Relaxed crystal structures

GdMo2SbO9 (C2/c), relaxed in r2SCAN+U:
{"group": "C2/c", "cell": {"a": 12.99, "b": 14.245, "c": 10.797, "beta": 123.86}, "sites": [["Gd", "4e", 0, 0.1252, 0.25], ["Gd", "4e", 0, 0.6724, 0.25], ["Mo", "8f", 0.1538, 0.1063, 0.0274], ["Mo", "8f", 0.2468, 0.1879, 0.6966], ["Sb", "8f", 0.1349, 0.4836, 0.5353], ["O", "8f", 0.0184, 0.4422, 0.6005], ["O", "8f", 0.0799, 0.0155, 0.9002], ["O", "8f", 0.0835, 0.2129, 0.9364], ["O", "8f", 0.1194, 0.2626, 0.2753], ["O", "8f", 0.1372, 0.0877, 0.1773], ["O", "8f", 0.1402, 0.1642, 0.5076], ["O", "8f", 0.1806, 0.268, 0.7566], ["O", "8f", 0.1886, 0.4085, 0.925], ["O", "8f", 0.2108, 0.422, 0.1999]]}

MnMoO4 (C2/m), relaxed in HSE06:
{"group": "C2/m", "cell": {"a": 10.53, "b": 9.563, "c": 7.157, "beta": 105.78}, "sites": [["Mn", "4g", 0, 0.6844, 0], ["Mn", "4i", 0.2939, 0, 0.6365], ["Mo", "4h", 0, 0.7519, 0.5], ["Mo", "4i", 0.229, 0, 0.0939], ["O", "8j", 0.5421, 0.1543, 0.3115], ["O", "4i", 0.3567, 0, 0.9641], ["O", "8j", 0.6357, 0.6501, 0.0308], ["O", "4i", 0.2966, 0, 0.3448], ["O", "8j", 0.6358, 0.3546, 0.6049]]}
